Relaxed structures from a DFT study of Pt on Mo's site at the 1/2⟨111⟩ 71° mixed dislocation in Mo (Im-3m)

They can include metastable forms and reference structures, such as a clean host or a free molecule. Learned potentials proposed many of the starting structures, and made any amorphous part.

The defect in the dipole's cell (Mo608Pt), relaxed in PBEsol with the first 420 atoms held:
609
Lattice="37.2058 0 -0.4518 1.2365 31.0146 0.4354 0 0 8.1315" pbc="T T T"
Mo 36.503 13.11 -0.17
Mo 28.993 4.07 -0.117
Mo 36.82 4.25 -0.085
Mo 21.181 4.267 -0.144
Mo 25.13 6.333 -0.12
Mo 32.86 6.316 -0.112
Mo 17.371 6.608 -0.111
Mo 28.992 8.49 -0.117
Mo 36.648 8.634 -0.127
Mo 21.357 8.67 -0.1
Mo 32.789 10.741 -0.128
Mo 25.204 10.775 -0.101
Mo 28.992 12.929 -0.115
Mo 21.506 13.174 -0.055
Mo 13.905 9.036 0.001
Mo 17.725 11.089 -0.047
Mo 14.124 13.567 0.037
Mo 17.855 15.637 0.018
Mo 10.41 11.468 0.111
Mo 10.399 15.875 0.106
Mo 6.924 9.01 0.228
Mo 6.688 13.537 0.182
Mo 2.95 15.581 0.2
Mo 3.434 6.584 0.337
Mo 3.089 11.046 0.273
Mo 3.693 2.279 0.429
Mo 7.634 4.643 0.438
Mo 38.205 30.953 0.424
Mo 7.77 0.3 0.521
Mo 15.705 0.194 0.643
Mo 11.747 2.535 0.604
Mo 19.779 2.158 0.719
Mo 15.888 4.507 0.737
Mo 11.963 6.821 0.708
Mo 35.222 15.301 0.719
Mo 35.569 2.031 0.842
Mo 31.592 4.093 0.797
Mo 23.794 4.17 0.767
Mo 27.705 6.286 0.785
Mo 35.445 6.386 0.794
Mo 19.969 6.503 0.786
Mo 31.546 8.502 0.784
Mo 23.896 8.584 0.795
Mo 16.336 8.886 0.841
Mo 27.727 10.72 0.792
Mo 35.31 10.815 0.764
Mo 20.198 10.967 0.831
Mo 31.505 12.939 0.774
Mo 23.987 13.062 0.827
Mo 16.582 13.432 0.902
Mo 20.321 15.509 0.894
Mo 5.072 28.987 0.946
Mo 9.275 9.206 1.041
Mo 12.848 11.391 0.952
Mo 9.16 13.642 1.036
Mo 12.898 15.846 0.98
Mo 16.654 17.957 0.961
Mo 9.136 18.08 1.014
Mo 5.331 20.204 1.024
Mo 12.914 20.298 0.997
Mo 16.745 22.435 0.993
Mo 9.094 22.517 1.004
Mo 5.196 24.632 0.994
Mo 12.935 24.733 1.003
Mo 16.847 26.849 1.021
Mo 9.049 26.926 0.991
Mo 12.955 29.146 1.013
Mo 5.542 11.198 1.137
Mo 5.418 15.718 1.07
Mo 1.664 17.777 1.082
Mo 6.079 6.699 1.244
Mo 1.978 8.735 1.219
Mo 1.771 13.242 1.159
Mo 2.253 4.361 1.279
Mo 2.436 0.066 1.365
Mo 6.379 2.417 1.367
Mo 10.411 0.344 1.469
Mo 10.405 4.759 1.465
Mo 18.37 0.067 1.57
Mo 14.434 2.425 1.569
Mo 37.691 15.438 1.589
Mo 26.396 4.1 1.68
Mo 34.199 4.157 1.712
Mo 18.549 4.379 1.656
Mo 30.28 6.28 1.691
Mo 22.553 6.41 1.687
Mo 14.726 6.717 1.691
Mo 26.442 8.519 1.693
Mo 34.1 8.553 1.686
Mo 18.83 8.77 1.719
Mo 30.258 10.707 1.687
Mo 22.694 10.862 1.719
Mo 26.483 12.975 1.71
Mo 34.012 13.005 1.66
Mo 15.277 11.234 1.798
Mo 19.039 13.299 1.776
Mo 19.135 17.845 1.843
Mo 11.562 9.219 1.891
Mo 11.65 13.653 1.893
Mo 7.902 15.827 1.942
Mo 15.384 15.757 1.855
Mo 11.649 18.09 1.903
Mo 15.437 20.244 1.889
Mo 7.852 20.278 1.916
Mo 3.993 22.384 1.915
Mo 11.648 22.529 1.905
Mo 7.78 24.703 1.9
Mo 15.511 24.686 1.909
Mo 3.821 26.769 1.873
Mo 11.648 26.949 1.905
Mo 7.714 29.086 1.871
Mo 15.577 29.082 1.937
Mo 7.973 11.368 1.982
Mo 4.231 13.387 2.03
Mo 4.138 17.908 1.959
Mo 0.83 6.478 2.149
Mo 4.482 8.855 2.097
Mo 0.609 10.919 2.105
Mo 1.02 2.149 2.216
Mo 4.919 4.491 2.198
Mo 8.834 6.815 2.218
Mo 5.109 0.192 2.293
Mo 9.07 2.532 2.331
Mo 13.05 0.301 2.416
Mo 17.114 2.289 2.507
Mo 13.177 4.653 2.495
Mo 36.503 13.11 2.54
Mo 28.993 4.07 2.593
Mo 36.82 4.25 2.625
Mo 21.181 4.267 2.567
Mo 25.13 6.333 2.59
Mo 32.86 6.316 2.599
Mo 17.371 6.608 2.6
Mo 28.992 8.49 2.594
Mo 36.648 8.634 2.584
Mo 21.357 8.67 2.61
Mo 32.789 10.741 2.583
Mo 25.204 10.775 2.61
Mo 28.992 12.929 2.596
Mo 13.905 9.036 2.712
Mo 17.725 11.089 2.663
Mo 21.506 13.174 2.656
Mo 14.124 13.567 2.748
Mo 17.855 15.637 2.729
Mo 2.414 28.87 2.735
Mo 10.41 11.467 2.822
Mo 10.399 15.875 2.816
Mo 6.629 18.014 2.839
Mo 14.158 18.044 2.789
Mo 2.826 20.1 2.846
Mo 17.947 20.157 2.78
Mo 10.383 20.311 2.812
Mo 6.541 22.465 2.813
Mo 14.199 22.5 2.805
Mo 2.604 24.541 2.802
Mo 10.36 24.739 2.807
Mo 6.441 26.862 2.786
Mo 14.244 26.919 2.819
Mo 10.339 29.147 2.796
Mo 6.924 9.01 2.939
Mo 6.688 13.537 2.893
Mo 2.95 15.581 2.911
Mo 18.212 28.98 2.86
Mo 3.434 6.584 3.047
Mo 3.089 11.046 2.983
Mo 3.693 2.279 3.139
Mo 7.634 4.643 3.148
Mo 38.205 30.953 3.135
Mo 7.77 0.3 3.232
Mo 11.747 2.535 3.315
Mo 15.705 0.194 3.353
Mo 19.779 2.158 3.43
Mo 15.888 4.507 3.448
Mo 11.963 6.821 3.419
Mo 35.222 15.301 3.429
Mo 31.592 4.093 3.508
Mo 23.794 4.17 3.477
Mo 27.705 6.286 3.495
Mo 35.445 6.386 3.505
Mo 19.969 6.503 3.497
Mo 31.546 8.502 3.495
Mo 23.896 8.584 3.505
Mo 27.727 10.72 3.502
Mo 35.31 10.815 3.475
Mo 20.198 10.967 3.542
Mo 31.505 12.939 3.485
Mo 23.987 13.062 3.537
Mo 35.569 2.031 3.553
Mo 16.336 8.886 3.552
Mo 16.582 13.432 3.612
Mo 20.321 15.509 3.605
Mo 12.848 11.391 3.662
Mo 9.16 13.642 3.746
Mo 12.898 15.846 3.691
Mo 16.654 17.957 3.672
Mo 9.136 18.08 3.725
Mo 5.331 20.204 3.735
Mo 12.914 20.298 3.707
Mo 16.745 22.435 3.704
Mo 9.094 22.517 3.714
Mo 5.196 24.632 3.704
Mo 12.935 24.733 3.714
Mo 16.847 26.849 3.732
Mo 9.049 26.926 3.701
Mo 5.072 28.987 3.657
Mo 12.955 29.146 3.724
Mo 9.274 9.205 3.752
Mo 5.542 11.198 3.848
Mo 5.418 15.718 3.78
Mo 1.664 17.777 3.792
Mo 1.978 8.735 3.929
Mo 1.771 13.242 3.869
Mo 2.253 4.361 3.99
Mo 6.079 6.699 3.954
Mo 2.436 0.066 4.075
Mo 6.379 2.417 4.078
Mo 10.411 0.344 4.179
Mo 10.405 4.759 4.176
Mo 18.37 0.067 4.28
Mo 14.434 2.425 4.279
Mo 37.691 15.438 4.299
Mo 26.396 4.1 4.39
Mo 34.199 4.157 4.423
Mo 18.549 4.379 4.367
Mo 30.28 6.28 4.402
Mo 22.553 6.41 4.398
Mo 14.726 6.717 4.402
Mo 26.442 8.519 4.404
Mo 34.1 8.553 4.396
Mo 18.83 8.77 4.429
Mo 30.258 10.707 4.397
Mo 22.694 10.862 4.429
Mo 26.483 12.975 4.42
Mo 34.012 13.005 4.37
Mo 15.277 11.234 4.509
Mo 19.039 13.299 4.487
Mo 11.562 9.219 4.602
Mo 11.65 13.653 4.603
Mo 15.384 15.757 4.565
Mo 19.135 17.845 4.553
Mo 11.649 18.09 4.613
Mo 15.437 20.244 4.6
Mo 7.852 20.278 4.627
Mo 3.993 22.384 4.626
Mo 11.648 22.529 4.616
Mo 7.78 24.703 4.61
Mo 15.511 24.686 4.619
Mo 3.821 26.769 4.584
Mo 11.648 26.949 4.616
Mo 7.714 29.086 4.581
Mo 15.577 29.082 4.647
Mo 7.973 11.368 4.693
Mo 4.231 13.387 4.741
Mo 7.902 15.827 4.653
Mo 4.138 17.908 4.669
Mo 4.482 8.855 4.808
Mo 0.609 10.919 4.816
Mo 1.02 2.149 4.926
Mo 4.919 4.491 4.909
Mo 0.83 6.478 4.86
Mo 8.834 6.815 4.928
Mo 5.109 0.192 5.004
Mo 9.07 2.532 5.041
Mo 13.05 0.301 5.126
Mo 17.114 2.289 5.218
Mo 13.177 4.653 5.205
Mo 28.993 4.07 5.304
Mo 36.82 4.25 5.336
Mo 21.181 4.267 5.277
Mo 25.13 6.333 5.301
Mo 32.86 6.316 5.309
Mo 17.371 6.608 5.31
Mo 28.992 8.49 5.304
Mo 36.648 8.634 5.294
Mo 21.357 8.67 5.321
Mo 32.788 10.741 5.293
Mo 25.204 10.775 5.32
Mo 28.992 12.929 5.307
Mo 36.503 13.11 5.251
Mo 13.905 9.036 5.422
Mo 17.725 11.089 5.374
Mo 21.506 13.174 5.366
Mo 17.855 15.637 5.439
Mo 2.414 28.87 5.445
Mo 10.41 11.467 5.532
Mo 14.124 13.567 5.459
Mo 10.399 15.875 5.527
Mo 14.158 18.044 5.5
Mo 17.947 20.157 5.49
Mo 10.383 20.311 5.522
Mo 6.541 22.465 5.524
Mo 14.199 22.5 5.516
Mo 2.604 24.541 5.512
Mo 10.36 24.739 5.518
Mo 6.441 26.862 5.497
Mo 14.244 26.919 5.529
Mo 10.339 29.147 5.507
Mo 6.924 9.01 5.649
Mo 6.688 13.537 5.603
Mo 2.95 15.581 5.621
Mo 6.629 18.014 5.55
Mo 2.826 20.1 5.556
Mo 18.212 28.98 5.57
Mo 3.089 11.046 5.694
Mo 3.693 2.279 5.85
Mo 3.434 6.584 5.758
Mo 38.205 30.953 5.845
Mo 7.77 0.3 5.942
Mo 7.634 4.642 5.859
Mo 11.747 2.535 6.025
Mo 15.705 0.194 6.064
Mo 19.779 2.158 6.14
Mo 11.963 6.821 6.129
Mo 35.222 15.301 6.14
Mo 31.592 4.093 6.218
Mo 23.794 4.17 6.188
Mo 15.888 4.507 6.158
Mo 27.705 6.286 6.206
Mo 35.445 6.386 6.215
Mo 19.969 6.503 6.207
Mo 31.546 8.502 6.205
Mo 23.896 8.584 6.216
Mo 27.727 10.72 6.213
Mo 35.31 10.815 6.185
Mo 31.505 12.939 6.195
Mo 23.987 13.062 6.248
Mo 35.569 2.031 6.263
Mo 16.336 8.886 6.262
Mo 20.198 10.967 6.252
Mo 16.582 13.432 6.323
Mo 20.321 15.509 6.315
Mo 12.848 11.39 6.373
Mo 12.898 15.846 6.401
Mo 16.654 17.957 6.382
Mo 9.136 18.08 6.435
Mo 5.331 20.204 6.445
Mo 12.914 20.298 6.418
Mo 16.745 22.435 6.415
Mo 9.094 22.517 6.425
Mo 5.196 24.632 6.415
Mo 12.935 24.733 6.424
Mo 16.847 26.849 6.442
Mo 9.049 26.926 6.412
Mo 5.072 28.987 6.367
Mo 12.955 29.146 6.434
Mo 9.274 9.206 6.463
Mo 9.16 13.642 6.457
Mo 5.418 15.718 6.491
Mo 1.664 17.777 6.503
Mo 1.978 8.735 6.64
Mo 5.542 11.198 6.558
Mo 1.771 13.242 6.58
Mo 2.253 4.361 6.7
Mo 6.079 6.699 6.665
Mo 2.436 0.066 6.786
Mo 6.379 2.417 6.789
Mo 10.411 0.344 6.89
Mo 10.405 4.758 6.887
Mo 18.37 0.067 6.991
Mo 14.434 2.425 6.99
Mo 37.691 15.438 7.009
Mo 26.396 4.1 7.101
Mo 34.199 4.157 7.134
Mo 18.549 4.379 7.078
Mo 30.28 6.28 7.113
Mo 22.553 6.41 7.109
Mo 14.726 6.717 7.113
Mo 26.442 8.519 7.115
Mo 34.1 8.553 7.107
Mo 18.83 8.77 7.14
Mo 30.258 10.707 7.108
Mo 22.694 10.862 7.14
Mo 26.483 12.975 7.131
Mo 34.012 13.005 7.081
Mo 15.277 11.234 7.22
Mo 19.039 13.299 7.198
Mo 11.562 9.219 7.313
Mo 11.65 13.653 7.314
Mo 15.384 15.757 7.276
Mo 19.135 17.845 7.264
Mo 11.649 18.09 7.324
Mo 15.437 20.244 7.311
Mo 7.852 20.278 7.338
Mo 3.993 22.384 7.337
Mo 11.648 22.529 7.327
Mo 7.78 24.703 7.321
Mo 15.511 24.686 7.33
Mo 3.821 26.769 7.295
Mo 11.648 26.949 7.327
Mo 7.714 29.086 7.292
Mo 7.973 11.368 7.404
Mo 7.902 15.827 7.364
Mo 4.138 17.908 7.38
Mo 15.577 29.082 7.358
Mo 4.482 8.855 7.519
Mo 0.609 10.919 7.527
Mo 4.231 13.387 7.452
Mo 1.02 2.149 7.637
Mo 4.919 4.491 7.62
Mo 0.83 6.478 7.571
Mo 8.834 6.815 7.639
Mo 5.109 0.192 7.715
Mo 13.05 0.301 7.837
Mo 9.07 2.532 7.752
Mo 17.114 2.289 7.929
Mo 13.177 4.653 7.916
Mo 14.158 18.044 8.211
Mo 17.947 20.157 8.201
Mo 10.383 20.311 8.233
Mo 6.541 22.465 8.235
Mo 14.199 22.5 8.227
Mo 2.604 24.541 8.223
Mo 10.36 24.739 8.229
Mo 6.441 26.862 8.208
Mo 14.244 26.919 8.24
Mo 2.414 28.87 8.156
Mo 10.339 29.147 8.218
Mo 6.629 18.014 8.261
Mo 2.826 20.1 8.267
Mo 18.212 28.98 8.281
Mo 32.736 15.201 -0.159
Mo 25.066 1.929 -0.14
Mo 32.929 1.939 -0.076
Mo 25.258 15.256 -0.072
Mo 21.597 17.713 0.007
Mo 21.796 22.244 0.062
Mo 25.894 24.252 0.089
Mo 22.105 26.633 0.139
Mo 22.279 30.944 0.226
Mo 26.226 28.566 0.251
Mo 30.234 30.672 0.343
Mo 30.318 26.25 0.388
Mo 34.278 28.616 0.436
Mo 34.6 24.322 0.547
Mo 35.083 19.832 0.641
Mo 31.476 17.393 0.737
Mo 31.323 21.833 0.705
Mo 27.685 1.872 0.786
Mo 27.745 15.172 0.801
Mo 27.785 19.629 0.809
Mo 24.051 17.567 0.874
Mo 24.272 22.107 0.925
Mo 20.435 20.049 0.953
Mo 1.455 22.281 1.021
Mo 20.67 24.518 1.002
Mo 1.188 26.659 0.962
Mo 24.783 26.475 1.076
Mo 20.871 28.856 1.074
Pt 28.394 24.142 1.195
Mo 28.914 28.471 1.231
Mo 24.944 30.812 1.162
Mo 32.879 30.73 1.28
Mo 33.047 26.4 1.376
Mo 36.957 28.747 1.364
Mo 37.546 19.973 1.512
Mo 33.692 22.023 1.537
Mo 37.214 24.436 1.452
Mo 22.432 2.032 1.645
Mo 33.945 17.495 1.597
Mo 30.302 1.876 1.71
Mo 30.242 15.15 1.676
Mo 26.514 17.443 1.732
Mo 30.205 19.595 1.652
Mo 26.676 21.921 1.733
Mo 22.784 15.375 1.765
Mo 22.901 19.916 1.823
Mo 19.281 22.351 1.887
Mo 23.282 24.403 1.9
Mo 19.464 26.754 1.933
Mo 23.544 28.713 2.008
Mo 27.493 26.436 2.136
Mo 27.597 30.709 2.106
Mo 31.59 28.499 2.195
Mo 35.539 30.835 2.211
Mo 31.877 24.206 2.32
Mo 35.741 26.538 2.307
Mo 36.148 22.166 2.394
Mo 36.404 17.636 2.466
Mo 32.648 19.671 2.499
Mo 25.065 1.931 2.571
Mo 32.928 1.938 2.634
Mo 32.737 15.201 2.552
Mo 25.257 15.255 2.638
Mo 28.994 17.374 2.588
Mo 29.043 21.882 2.578
Mo 21.597 17.713 2.718
Mo 25.336 19.745 2.68
Mo 21.796 22.248 2.774
Mo 25.973 24.284 2.838
Mo 18.089 24.611 2.812
Mo 22.106 26.631 2.85
Mo 22.278 30.945 2.937
Mo 26.218 28.582 2.973
Mo 30.282 26.271 3.068
Mo 34.278 28.618 3.145
Mo 30.237 30.678 3.053
Mo 34.581 24.326 3.254
Mo 31.474 17.392 3.446
Mo 35.086 19.83 3.351
Mo 31.325 21.849 3.433
Mo 27.685 1.87 3.497
Mo 27.744 15.171 3.51
Mo 27.774 19.622 3.511
Mo 24.053 17.569 3.586
Mo 24.281 22.112 3.629
Mo 20.435 20.049 3.662
Mo 1.456 22.281 3.73
Mo 20.674 24.517 3.711
Mo 1.188 26.658 3.673
Mo 24.784 26.484 3.79
Mo 20.869 28.857 3.784
Mo 28.869 24.227 3.948
Mo 24.945 30.808 3.876
Mo 28.925 28.491 3.952
Mo 32.879 30.73 3.991
Mo 33.051 26.4 4.079
Mo 36.956 28.746 4.075
Mo 37.545 19.974 4.223
Mo 37.217 24.433 4.161
Mo 33.944 17.494 4.309
Mo 33.693 22.022 4.252
Mo 30.301 1.877 4.421
Mo 22.433 2.03 4.356
Mo 30.243 15.152 4.387
Mo 26.516 17.44 4.444
Mo 30.21 19.58 4.359
Mo 26.678 21.932 4.433
Mo 22.783 15.375 4.476
Mo 22.898 19.915 4.536
Mo 19.281 22.352 4.598
Mo 23.291 24.403 4.607
Mo 19.465 26.753 4.644
Mo 23.543 28.714 4.721
Mo 27.539 26.309 4.817
Mo 27.597 30.706 4.819
Mo 31.591 28.496 4.903
Mo 35.54 30.834 4.922
Mo 31.89 24.215 5.018
Mo 35.739 26.536 5.016
Mo 36.154 22.165 5.105
Mo 36.405 17.635 5.175
Mo 32.651 19.67 5.21
Mo 25.066 1.93 5.283
Mo 32.927 1.936 5.345
Mo 32.737 15.199 5.262
Mo 25.257 15.255 5.348
Mo 28.991 17.369 5.298
Mo 28.996 21.796 5.277
Mo 21.597 17.713 5.428
Mo 25.342 19.753 5.386
Mo 21.796 22.244 5.48
Mo 25.951 24.267 5.542
Mo 18.089 24.611 5.523
Mo 22.104 26.636 5.558
Mo 22.279 30.942 5.648
Mo 26.241 28.552 5.685
Mo 30.329 26.298 5.795
Mo 30.239 30.679 5.768
Mo 34.278 28.619 5.857
Mo 34.597 24.324 5.97
Mo 35.084 19.83 6.064
Mo 31.309 21.861 6.144
Mo 27.685 1.871 6.207
Mo 27.745 15.171 6.221
Mo 31.475 17.394 6.16
Mo 27.779 19.614 6.235
Mo 24.053 17.57 6.297
Mo 24.269 22.108 6.343
Mo 20.434 20.049 6.373
Mo 1.456 22.281 6.441
Mo 20.677 24.516 6.42
Mo 1.189 26.659 6.383
Mo 24.786 26.48 6.496
Mo 20.869 28.856 6.496
Mo 24.946 30.809 6.584
Mo 29.156 24.188 6.657
Mo 28.911 28.468 6.658
Mo 32.88 30.732 6.701
Mo 33.051 26.396 6.793
Mo 36.956 28.746 6.785
Mo 37.545 19.974 6.933
Mo 37.218 24.434 6.87
Mo 33.946 17.493 7.02
Mo 33.696 22.023 6.952
Mo 30.302 1.876 7.132
Mo 22.431 2.033 7.066
Mo 30.243 15.151 7.097
Mo 30.212 19.567 7.067
Mo 26.669 21.919 7.137
Mo 22.783 15.374 7.186
Mo 26.514 17.441 7.155
Mo 22.901 19.914 7.245
Mo 19.281 22.351 7.308
Mo 23.257 24.403 7.316
Mo 19.464 26.753 7.354
Mo 23.548 28.71 7.429
Mo 27.532 26.293 7.521
Mo 27.598 30.703 7.529
Mo 31.593 28.502 7.622
Mo 35.539 30.836 7.633
Mo 31.925 24.204 7.743
Mo 35.743 26.538 7.728
Mo 36.153 22.164 7.816
Mo 36.405 17.636 7.887
Mo 32.643 19.682 7.918
Mo 28.991 17.37 8.013
Mo 28.992 21.861 7.991
Mo 25.342 19.755 8.1
Mo 18.09 24.611 8.233
